Relaxed structures from a DFT study of interstitial Hf near the interface of monoclinic HfO2(001) on amorphous SiO2

They can include metastable forms and reference structures, such as a clean host or a free molecule. Learned potentials proposed many of the starting structures, and made any amorphous part.

A periodic cell (Hf51O178Si39, charge +4), relaxed in r2SCAN:
268
Lattice="11.4649 0 0 0.1224 11.5557 0 0 0 26.6217" pbc="T T T"
Hf 2.402 4.504 0.024
O 3.416 11.379 0.032
O 8.035 8.862 0.095
O 2.664 2.428 0.248
O 1.305 6.529 0.181
O 6.265 4.208 0.296
O 9.697 5.262 0.449
O 5.715 7.177 0.434
O 7.411 0.267 0.549
O 0.659 9.159 0.486
Hf 5.644 11.36 0.683
Hf 3.916 7.062 0.948
Hf 10.04 9.05 0.943
Hf 0.65 2.115 1.124
Hf 7.874 4.501 1.249
Hf 9.061 0.773 1.333
Hf 5.002 3.158 1.485
O 3.721 5.003 1.464
Hf 2.397 10.091 1.512
O 1.181 0.295 1.69
Hf 11.463 5.672 1.661
Hf 6.956 8.018 1.7
O 8.366 2.679 1.796
O 5.914 9.721 1.877
O 1.295 3.934 1.954
O 10.653 7.403 2.065
O 10.164 10.723 2.337
O 5.553 1.403 2.359
O 7.807 6.167 2.468
O 3.315 8.364 2.473
O 10.902 1.856 2.703
O 8.662 8.677 2.735
O 3.89 10.966 2.683
O 6.371 3.979 2.826
O 1.628 6.252 2.875
O 3.594 2.892 3.085
O 8.152 0.537 3.232
O 10.356 5.026 3.215
O 1.273 9.739 3.228
O 5.745 7.478 3.282
Hf 2.573 4.616 3.716
Hf 4.847 9.36 3.738
Hf 0.328 11.545 3.655
Hf 7.157 2.236 3.752
Hf 9.477 6.989 3.81
Hf 3.951 1.071 4.019
Hf 8.669 10.309 4.129
Hf 6.306 5.675 4.209
Hf 1.751 7.922 4.158
O 1.937 0.774 4.347
Hf 10.744 3.301 4.304
O 4.307 5.345 4.405
O 6.66 9.94 4.456
O 8.813 2.967 4.591
O 11.23 7.496 4.606
O 1.266 3.61 4.909
O 5.847 1.308 5.018
O 10.556 10.547 5.013
O 8.228 5.917 5.125
O 3.636 8.258 5.099
O 11.146 1.446 5.32
O 4.373 10.744 5.296
O 6.582 3.799 5.396
O 2.076 6.051 5.424
O 8.957 8.385 5.372
O 3.57 2.101 5.814
O 1.349 8.968 5.901
O 8.261 11.325 5.889
O 10.475 4.376 6.004
O 5.939 6.647 5.973
Hf 1.589 1.716 6.297
Hf 6.258 10.947 6.325
Hf 3.915 6.352 6.402
Hf 10.846 8.615 6.398
Hf 8.421 4.055 6.45
Hf 5.291 2.75 6.746
Hf 9.881 0.415 6.768
Hf 3.099 9.649 6.758
Hf 0.756 5.097 6.852
Hf 7.684 7.354 6.852
O 2.149 11.454 7.014
O 4.387 4.554 7.14
O 6.726 9.135 7.111
O 8.971 2.241 7.162
O 11.33 6.876 7.279
O 6.187 1.034 7.643
O 1.632 3.351 7.626
O 10.872 10.27 7.635
O 3.996 7.947 7.732
O 8.556 5.644 7.795
O 0.093 1.274 7.936
O 4.763 10.505 7.912
O 6.987 3.606 8.014
O 2.436 5.904 8.05
O 9.335 8.181 8.035
O 8.794 0.06 8.511
O 4.224 2.413 8.496
O 1.996 9.292 8.489
O 11.16 4.713 8.639
O 6.626 7.017 8.658
Hf 1.077 11.108 8.908
Hf 7.893 1.861 8.956
Hf 3.317 4.212 9.011
Hf 5.641 8.807 8.977
Hf 10.214 6.516 9.139
Hf 4.678 0.593 9.312
Hf 0.135 2.884 9.401
Hf 9.359 9.813 9.411
Hf 7.074 5.207 9.512
Hf 2.474 7.555 9.504
O 2.69 0.243 9.661
O 7.369 9.51 9.741
O 9.621 2.418 9.877
O 5.074 4.857 9.884
O 0.521 7.075 9.961
O 11.253 10.135 10.203
O 6.571 0.838 10.259
O 2.009 3.178 10.268
O 8.964 5.373 10.418
O 4.419 7.735 10.382
O 0.447 0.991 10.546
O 5.114 10.237 10.516
O 7.325 3.287 10.557
O 2.826 5.606 10.661
O 9.683 7.93 10.725
O 4.296 1.642 11.051
O 2.103 8.832 11.116
O 8.955 10.954 11.139
O 11.244 3.838 11.272
O 6.697 6.104 11.504
Hf 2.294 1.212 11.552
Hf 9.205 3.598 11.64
Hf 7.045 10.454 11.638
Hf 4.683 5.896 11.688
Hf 6.11 2.187 11.834
Hf 0.109 8.237 11.761
Hf 3.856 9.461 11.933
Hf 10.744 11.538 11.863
Hf 1.53 4.597 12.076
O 3.021 11.141 12.334
Hf 8.395 7.018 12.421
O 7.51 8.75 12.379
O 4.994 3.855 12.522
O 1.461 6.872 12.613
O 10.98 9.826 12.714
O 9.626 1.656 12.804
O 2.527 2.893 12.84
O 7.205 0.659 12.889
O 4.013 7.672 12.993
O 0.707 0.658 13.141
O 7.594 3.06 13.068
O 9.333 4.929 13.103
O 5.445 10.505 13.097
O 10.467 7.056 13.176
O 3.268 5.372 13.316
O 4.764 1.585 13.597
Si 3.973 3.094 13.579
Si 2.717 6.876 13.637
Si 8.241 1.694 13.68
O 0.446 4.771 13.677
Si 10.558 5.574 13.974
Si 5.031 0.043 14.269
O 1.611 9.838 14.27
O 8.071 6.915 14.368
Si 0.854 11.312 14.487
O 10.803 11.05 15.046
O 3.828 3.458 15.098
O 2.325 7.428 15.102
O 3.926 11.026 15.099
O 8.209 1.673 15.295
O 6.146 0.255 15.399
O 8.976 9.128 15.498
O 10.365 5.377 15.562
Si 1.615 8.822 15.558
O 1.545 0.448 15.721
Si 8.228 7.697 15.762
O 11.526 8.653 15.942
Si 10.354 9.793 15.989
Si 6.888 1.399 16.258
O 6.752 7.945 16.34
Si 2.912 11.149 16.34
O 5.994 2.754 16.419
Si 4.598 3.59 16.506
O 4.778 5.179 16.728
O 2.428 9.632 16.715
O 9.014 6.932 16.987
Si 10.229 5.868 17.099
O 10.22 10.336 17.488
O 3.444 0.359 17.589
O 3.564 3.012 17.596
O 0.153 6.559 17.56
O 4.578 7.735 17.633
O 7.192 0.812 17.73
Si 6.077 8.371 17.724
Si 4.215 6.169 17.887
O 6.269 9.956 17.875
O 2.643 5.987 18.103
O 9.99 4.713 18.26
Si 3.097 1.714 18.419
O 1.522 1.705 18.748
Si 1.22 6.353 18.747
Si 7.026 11.102 18.731
O 6.741 7.713 19.073
Si 10.056 10.579 19.061
O 5.024 5.688 19.214
O 8.461 10.681 19.373
O 10.747 0.356 19.465
O 1.358 7.702 19.61
Si 10.732 4.378 19.693
O 0.684 5.165 19.713
O 3.98 1.734 19.763
Si 0.382 1.455 19.874
Si 6.234 6.463 19.933
O 10.74 9.36 19.901
O 5.977 11.405 19.929
O 11.019 2.829 20.022
O 7.443 5.458 20.265
Si 0.72 8.892 20.458
O 1.805 10.105 20.468
Si 4.806 0.759 20.732
O 9.85 4.872 20.983
O 1.162 0.978 21.255
O 5.589 6.895 21.392
Si 8.352 5.01 21.515
Si 2.182 11.208 21.596
O 3.787 11.507 21.597
O 5.771 1.677 21.661
O 5.225 4.228 21.915
O 0.547 8.415 22.021
O 7.747 3.592 22.107
Si 6.246 3.03 22.34
Si 5.102 5.761 22.396
O 8.236 6.157 22.698
O 3.547 5.914 22.885
O 1.715 10.542 23.054
Si 0.764 9.241 23.378
O 5.895 5.873 23.823
O 6.047 2.705 23.948
Si 7.338 6.591 23.976
O 10.805 9.688 24.001
O 11.256 2.902 24.139
O 10.116 0.618 24.2
Si 3.296 5.311 24.313
O 7.085 8.152 24.268
O 1.725 4.784 24.421
O 3.578 1.458 24.503
O 8.275 10.388 24.487
O 10.591 5.476 24.555
O 1.357 8.239 24.55
Si 0.192 4.323 24.747
Si 9.819 10.698 24.744
Si 4.813 2.476 24.905
Si 11.057 1.569 25.035
O 3.956 3.923 25.006
O 8.109 6.034 25.311
Si 7.279 9.393 25.289
O 1.09 1.036 25.546
O 3.438 6.148 25.679
Si 9.668 6.195 25.695
O 5.937 10.156 25.747
Si 2.72 1.071 25.815
O 10.249 7.634 26.032
Si 1.438 8.079 26.142
O 5.179 1.898 26.393
O 0.426 4.003 26.362
O 10.021 10.753 26.373
O 10.435 1.829 26.562
O 2.949 8.591 26.61

A periodic cell (Hf51O178Si39), relaxed in r2SCAN:
268
Lattice="11.4649 0 0 0.1224 11.5557 0 0 0 26.6217" pbc="T T T"
O 3.323 11.293 0.022
O 1.122 6.915 0.08
O 2.853 8.718 0.061
O 7.88 8.778 0.075
Hf 2.776 4.159 0.303
O 6.423 4.168 0.282
O 9.733 5.306 0.486
O 0.548 9.443 0.47
O 7.369 0.211 0.616
O 5.251 7.109 0.73
Hf 5.577 11.362 0.725
Hf 9.961 8.993 0.942
Hf 3.278 6.866 1.078
Hf 0.623 2.159 1.242
Hf 9.057 0.711 1.339
Hf 7.974 4.476 1.304
Hf 5.134 3.149 1.469
Hf 0.313 5.632 1.461
Hf 6.733 7.895 1.592
Hf 2.376 10.133 1.559
O 1.171 0.335 1.796
O 8.4 2.616 1.809
O 3.921 4.975 1.861
O 5.883 9.697 1.903
O 10.708 7.392 1.979
O 1.278 3.802 2.216
O 5.571 1.315 2.434
O 7.81 6.207 2.424
O 10.147 10.684 2.351
O 3.258 8.436 2.591
O 8.633 8.657 2.695
O 3.895 10.996 2.696
O 10.795 1.789 2.795
O 1.792 6.33 2.826
O 6.548 4.058 2.928
O 10.445 5.055 3.15
O 8.178 0.516 3.273
O 3.701 2.86 3.264
O 1.233 9.759 3.292
O 5.884 7.557 3.478
Hf 9.559 6.965 3.644
Hf 0.206 0.011 3.683
Hf 7.204 2.237 3.734
Hf 2.743 4.617 3.697
Hf 4.876 9.351 3.726
Hf 4.015 1.05 4.031
Hf 8.686 10.256 4.077
Hf 10.839 3.373 4.204
Hf 6.382 5.712 4.191
Hf 1.802 7.96 4.156
O 1.962 0.786 4.393
O 4.399 5.358 4.545
O 6.68 10.011 4.471
O 8.891 3.005 4.567
O 11.265 7.532 4.572
O 1.327 3.641 5.002
O 10.558 10.537 5.04
O 5.901 1.306 5.074
O 8.284 5.917 5.101
O 3.686 8.246 5.169
O 4.395 10.726 5.326
O 11.179 1.451 5.359
O 6.639 3.771 5.449
O 2.119 6.07 5.425
O 8.982 8.378 5.356
O 3.621 2.046 5.913
O 1.387 8.98 5.94
O 8.303 11.303 5.921
O 10.527 4.387 5.984
O 6.01 6.604 6.077
Hf 1.625 1.73 6.278
Hf 10.872 8.617 6.341
Hf 6.309 10.962 6.299
Hf 8.488 4.06 6.391
Hf 3.973 6.357 6.398
Hf 9.917 0.413 6.717
Hf 5.341 2.748 6.735
Hf 3.145 9.655 6.747
Hf 0.813 5.08 6.778
Hf 7.746 7.356 6.791
O 2.169 11.449 7.039
O 6.757 9.129 7.115
O 9.002 2.24 7.16
O 4.407 4.539 7.173
O 11.35 6.859 7.242
O 10.906 10.278 7.641
O 6.24 1.048 7.679
O 1.679 3.365 7.677
O 8.604 5.661 7.783
O 4.039 7.961 7.78
O 4.809 10.524 7.929
O 0.133 1.293 7.957
O 7.05 3.628 8.034
O 9.386 8.197 8.034
O 2.473 5.925 8.053
O 8.849 0.079 8.529
O 2.04 9.303 8.513
O 4.296 2.43 8.558
O 11.189 4.713 8.631
O 6.701 7.04 8.702
Hf 7.937 1.872 8.926
Hf 1.114 11.117 8.879
Hf 3.348 4.214 8.988
Hf 5.698 8.808 8.95
Hf 10.261 6.514 9.078
Hf 4.731 0.597 9.295
Hf 0.183 2.896 9.369
Hf 9.406 9.831 9.363
Hf 7.122 5.215 9.458
Hf 2.52 7.562 9.463
O 2.733 0.248 9.675
O 7.42 9.539 9.737
O 9.666 2.435 9.885
O 5.115 4.893 9.879
O 0.555 7.108 9.929
O 11.285 10.129 10.205
O 6.615 0.837 10.271
O 2.042 3.174 10.297
O 8.991 5.383 10.414
O 4.454 7.734 10.406
O 0.485 0.991 10.546
O 5.16 10.232 10.519
O 7.36 3.292 10.558
O 2.849 5.602 10.652
O 9.712 7.921 10.734
O 4.341 1.619 11.084
O 2.132 8.848 11.117
O 8.992 10.96 11.145
O 11.277 3.869 11.271
Hf 2.336 1.211 11.532
O 6.734 6.114 11.53
Hf 9.239 3.623 11.605
Hf 4.725 5.924 11.646
Hf 7.083 10.462 11.613
Hf 0.135 8.257 11.716
Hf 6.154 2.196 11.81
Hf 10.775 11.543 11.832
Hf 3.876 9.471 11.909
Hf 1.569 4.596 12.045
Hf 8.431 7.026 12.378
O 7.548 8.758 12.378
O 3.051 11.15 12.367
O 5.027 3.856 12.498
O 1.478 6.884 12.58
O 11.03 9.843 12.713
O 9.663 1.661 12.805
O 2.555 2.895 12.849
O 7.234 0.668 12.892
O 4.02 7.727 13.025
O 0.724 0.674 13.141
O 7.628 3.075 13.069
O 9.372 4.943 13.096
O 5.48 10.507 13.098
O 10.497 7.082 13.191
O 3.304 5.404 13.287
Si 4.013 3.102 13.548
O 4.788 1.594 13.624
Si 2.727 6.896 13.605
Si 8.274 1.706 13.658
O 0.496 4.794 13.678
Si 10.601 5.59 13.951
Si 5.044 0.043 14.253
O 1.614 9.836 14.271
O 8.059 6.918 14.354
Si 0.854 11.308 14.459
O 10.8 11.062 15.029
O 3.9 3.537 15.055
O 2.293 7.414 15.083
O 3.947 11.021 15.103
O 8.228 1.677 15.283
O 6.155 0.251 15.396
O 10.384 5.385 15.547
Si 1.599 8.811 15.542
O 8.948 9.144 15.459
O 1.542 0.43 15.712
Si 8.217 7.702 15.735
O 11.507 8.671 15.939
Si 10.328 9.804 15.951
Si 6.906 1.398 16.232
Si 2.909 11.127 16.32
O 6.018 2.758 16.419
O 6.763 7.908 16.394
Si 4.625 3.602 16.481
O 2.426 9.61 16.701
O 4.802 5.177 16.786
O 9.043 6.974 16.96
Si 10.237 5.894 17.072
O 10.147 10.36 17.44
O 3.547 2.991 17.504
O 0.164 6.571 17.545
O 3.42 0.335 17.584
O 7.212 0.804 17.702
O 4.567 7.722 17.651
Si 6.075 8.342 17.771
Si 4.2 6.16 17.931
O 6.284 9.932 17.883
O 2.621 5.969 18.12
O 9.956 4.761 18.242
Si 3.071 1.722 18.36
O 1.485 1.757 18.635
Si 7.019 11.111 18.714
Si 1.2 6.368 18.759
Si 10.035 10.602 19.017
O 6.665 7.709 19.163
O 4.962 5.696 19.279
O 10.73 0.387 19.381
O 8.449 10.701 19.373
O 1.355 7.73 19.594
O 3.95 1.782 19.7
Si 10.664 4.415 19.693
O 0.614 5.212 19.731
Si 0.357 1.502 19.776
O 10.733 9.377 19.82
O 10.973 2.856 19.928
O 5.949 11.453 19.87
Si 6.152 6.461 20.05
O 7.376 5.463 20.328
O 1.779 10.167 20.349
Si 0.711 8.94 20.42
Si 4.79 0.821 20.683
O 9.761 4.84 20.978
O 1.167 1.05 21.126
O 5.5 6.865 21.497
Si 2.16 11.269 21.489
O 3.767 11.541 21.497
O 5.761 1.731 21.584
Si 8.285 5.013 21.589
O 5.119 4.228 21.963
O 0.507 8.514 21.976
O 7.653 3.617 22.188
Si 6.144 3.042 22.418
Si 5.021 5.737 22.547
O 8.229 6.186 22.731
O 1.659 10.642 22.904
O 3.518 5.967 23.07
Si 0.669 9.404 23.32
O 10.677 9.844 23.844
O 5.94 5.75 23.878
O 5.902 2.593 23.961
Si 7.314 6.571 24.036
O 1.51 4.824 24.113
O 9.863 0.701 24.261
O 11.314 2.829 24.309
O 6.936 8.115 24.265
Si 3.047 5.193 24.389
O 8.14 10.323 24.433
O 3.523 1.234 24.471
O 1.32 8.543 24.522
O 10.513 5.379 24.624
Si 9.654 10.73 24.721
O 3.749 3.746 24.841
Si 4.65 2.344 24.936
Si 0.203 4.296 24.877
Si 11.056 1.422 25.044
O 0.956 0.501 25.138
Si 7.155 9.361 25.299
O 8.086 6.056 25.361
Si 2.492 0.801 25.653
Si 9.659 6.204 25.732
O 3.293 5.9 25.807
O 5.843 10.158 25.753
O 10.127 7.713 25.932
Si 1.345 8.393 26.121
O 9.851 10.711 26.34
O 5.151 1.786 26.385
O 0.511 4.098 26.484
O 10.534 1.702 26.605
O 2.185 2.125 26.567

A periodic cell (Hf51O178Si39, charge +3, net moment 1 μB), relaxed in r2SCAN:
268
Lattice="11.4649 0 0 0.1224 11.5557 0 0 0 26.6217" pbc="T T T"
O 2.346 2.245 0.013
O 3.36 11.32 0.002
Hf 2.582 4.341 0.145
O 8.007 8.855 0.097
O 1.293 6.639 0.215
O 6.302 4.224 0.296
O 9.682 5.304 0.474
O 5.689 7.196 0.459
O 0.63 9.233 0.488
O 7.379 0.278 0.565
Hf 5.599 11.389 0.706
Hf 3.867 7.087 0.925
Hf 10.024 9.048 0.938
Hf 0.629 2.146 1.216
Hf 9.049 0.761 1.322
Hf 7.895 4.513 1.276
Hf 5.021 3.208 1.477
Hf 2.382 10.111 1.503
O 3.744 5.135 1.639
Hf 0.067 5.667 1.609
O 1.162 0.307 1.716
Hf 6.94 8.027 1.707
O 8.392 2.677 1.781
O 5.916 9.738 1.898
O 1.373 3.905 2.031
O 10.643 7.387 2.034
O 10.16 10.726 2.338
O 5.565 1.419 2.383
O 7.812 6.197 2.48
O 3.307 8.387 2.474
O 8.667 8.688 2.736
O 3.896 10.998 2.663
O 10.866 1.847 2.774
O 6.428 4.023 2.862
O 1.602 6.264 2.911
O 3.616 2.908 3.106
O 8.154 0.543 3.233
O 10.384 5.026 3.195
O 1.274 9.753 3.248
O 5.773 7.515 3.336
Hf 7.161 2.245 3.748
Hf 2.609 4.65 3.728
Hf 4.85 9.38 3.734
Hf 0.331 11.552 3.672
Hf 9.5 6.986 3.778
Hf 3.967 1.096 4.007
Hf 8.672 10.315 4.123
Hf 6.327 5.7 4.211
Hf 1.756 7.94 4.156
Hf 10.753 3.332 4.312
O 1.943 0.799 4.351
O 4.334 5.361 4.461
O 6.663 9.967 4.466
O 8.821 2.984 4.599
O 11.234 7.525 4.601
O 1.274 3.643 4.943
O 5.856 1.322 5.032
O 10.553 10.557 5.024
O 8.244 5.924 5.127
O 3.643 8.274 5.107
O 4.375 10.758 5.298
O 11.159 1.459 5.351
O 6.588 3.809 5.42
O 2.09 6.075 5.442
O 8.96 8.391 5.372
O 3.581 2.116 5.823
O 1.354 8.982 5.913
O 8.268 11.338 5.897
O 10.476 4.395 6.021
O 5.959 6.655 6.005
Hf 1.6 1.733 6.297
Hf 6.266 10.963 6.32
Hf 8.425 4.068 6.449
Hf 3.934 6.363 6.408
Hf 10.849 8.625 6.391
Hf 5.298 2.763 6.746
Hf 9.888 0.427 6.763
Hf 0.771 5.104 6.841
Hf 7.698 7.368 6.844
Hf 3.106 9.663 6.751
O 2.153 11.466 7.02
O 6.735 9.149 7.118
O 8.975 2.253 7.171
O 4.393 4.564 7.161
O 11.331 6.881 7.274
O 1.641 3.363 7.644
O 10.876 10.283 7.639
O 6.196 1.05 7.652
O 4.003 7.965 7.742
O 8.561 5.66 7.801
O 4.77 10.522 7.914
O 0.101 1.288 7.952
O 6.997 3.621 8.028
O 9.346 8.195 8.042
O 2.442 5.918 8.061
O 8.801 0.073 8.519
O 4.231 2.423 8.508
O 2.004 9.305 8.494
O 11.168 4.724 8.646
O 6.638 7.033 8.673
Hf 1.082 11.119 8.905
Hf 7.898 1.873 8.956
Hf 3.32 4.221 9.013
Hf 5.65 8.818 8.973
Hf 10.221 6.523 9.131
Hf 4.685 0.604 9.309
Hf 0.142 2.895 9.399
Hf 9.366 9.828 9.404
Hf 7.08 5.221 9.506
Hf 2.479 7.568 9.496
O 2.696 0.252 9.667
O 7.377 9.524 9.747
O 9.628 2.429 9.885
O 5.08 4.871 9.89
O 0.525 7.093 9.957
O 11.255 10.144 10.205
O 6.575 0.846 10.264
O 2.012 3.185 10.28
O 8.966 5.382 10.423
O 4.422 7.744 10.389
O 5.12 10.244 10.518
O 0.453 0.999 10.553
O 7.329 3.296 10.563
O 2.828 5.613 10.667
O 9.686 7.934 10.733
O 4.301 1.646 11.06
O 2.104 8.842 11.12
O 8.959 10.962 11.145
O 11.247 3.851 11.278
O 6.701 6.114 11.514
Hf 2.3 1.218 11.552
Hf 9.208 3.609 11.638
Hf 7.049 10.461 11.637
Hf 4.687 5.909 11.685
Hf 6.115 2.196 11.832
Hf 0.11 8.245 11.757
Hf 3.856 9.468 11.928
Hf 10.747 11.546 11.861
Hf 1.534 4.602 12.074
O 3.022 11.147 12.343
Hf 8.398 7.025 12.418
O 7.516 8.758 12.386
O 4.997 3.862 12.523
O 1.46 6.88 12.61
O 10.986 9.835 12.715
O 9.628 1.663 12.81
O 2.528 2.898 12.846
O 7.206 0.667 12.892
O 4.009 7.688 13.002
O 0.704 0.663 13.15
O 7.596 3.068 13.074
O 9.338 4.936 13.105
O 5.445 10.508 13.1
O 10.468 7.066 13.189
O 3.272 5.384 13.316
O 4.765 1.592 13.603
Si 3.977 3.1 13.576
Si 2.714 6.885 13.635
Si 8.241 1.702 13.679
O 0.454 4.782 13.683
Si 10.563 5.58 13.975
Si 5.025 0.047 14.267
O 1.602 9.837 14.275
O 8.056 6.911 14.368
Si 0.842 11.309 14.487
O 10.789 11.046 15.044
O 3.835 3.473 15.094
O 2.314 7.426 15.102
O 3.917 11.037 15.1
O 8.204 1.675 15.296
O 6.14 0.252 15.398
O 8.961 9.118 15.496
O 10.359 5.372 15.563
Si 1.605 8.82 15.56
O 1.527 0.44 15.73
Si 8.214 7.686 15.764
O 11.516 8.655 15.95
Si 10.338 9.788 15.984
Si 6.883 1.394 16.256
Si 2.901 11.147 16.341
O 5.988 2.748 16.427
O 6.743 7.918 16.363
Si 4.594 3.588 16.508
O 4.774 5.174 16.746
O 2.425 9.627 16.715
O 9.006 6.926 16.988
Si 10.217 5.86 17.1
O 10.188 10.339 17.477
O 3.43 0.354 17.593
O 3.546 3.006 17.581
O 0.139 6.55 17.566
O 4.562 7.722 17.647
O 7.191 0.798 17.723
Si 6.066 8.348 17.746
Si 4.196 6.157 17.904
O 6.271 9.934 17.879
O 2.621 5.971 18.108
O 9.97 4.705 18.26
Si 3.082 1.715 18.415
O 1.505 1.712 18.737
Si 7.018 11.094 18.727
Si 1.2 6.338 18.757
O 6.705 7.693 19.108
Si 10.041 10.573 19.053
O 4.988 5.674 19.237
O 8.45 10.678 19.378
O 10.738 0.348 19.451
O 1.341 7.685 19.621
Si 10.7 4.368 19.701
O 0.654 5.154 19.72
O 3.97 1.745 19.753
Si 0.368 1.451 19.864
O 10.723 9.345 19.875
O 5.96 11.407 19.909
O 10.993 2.817 20.014
Si 6.194 6.442 19.973
O 7.403 5.435 20.293
O 1.783 10.1 20.431
Si 0.699 8.885 20.453
Si 4.798 0.765 20.72
O 9.809 4.851 20.985
O 1.155 0.969 21.234
O 5.545 6.862 21.429
Si 8.319 5.001 21.546
O 5.771 1.674 21.642
Si 2.175 11.194 21.566
O 3.778 11.495 21.559
O 5.183 4.2 21.961
O 0.503 8.43 22.015
O 7.712 3.594 22.157
Si 6.215 3.008 22.385
Si 5.07 5.733 22.452
O 8.22 6.169 22.706
O 3.527 5.909 22.952
O 1.727 10.518 23.006
Si 0.724 9.271 23.367
O 5.901 5.832 23.85
O 6.006 2.619 23.971
Si 7.32 6.591 23.994
O 10.767 9.773 23.951
O 9.956 0.68 24.225
O 11.334 2.872 24.27
O 7.016 8.143 24.283
O 1.685 4.775 24.44
Si 3.235 5.251 24.355
O 3.573 1.326 24.464
O 8.212 10.362 24.468
O 10.572 5.429 24.604
O 1.301 8.289 24.552
Si 9.742 10.725 24.727
Si 4.745 2.387 24.908
O 3.904 3.831 24.947
Si 0.203 4.312 24.881
Si 11.087 1.464 25.015
O 1.028 0.637 25.211
O 8.105 6.056 25.32
Si 7.228 9.385 25.305
Si 2.577 0.894 25.671
O 3.46 6.039 25.743
Si 9.662 6.209 25.707
O 5.901 10.162 25.777
O 10.237 7.664 26.001
Si 1.398 8.139 26.146
O 5.103 1.881 26.422
O 9.953 10.748 26.357
O 0.439 4.095 26.508
O 10.549 1.751 26.579
O 2.921 8.632 26.585
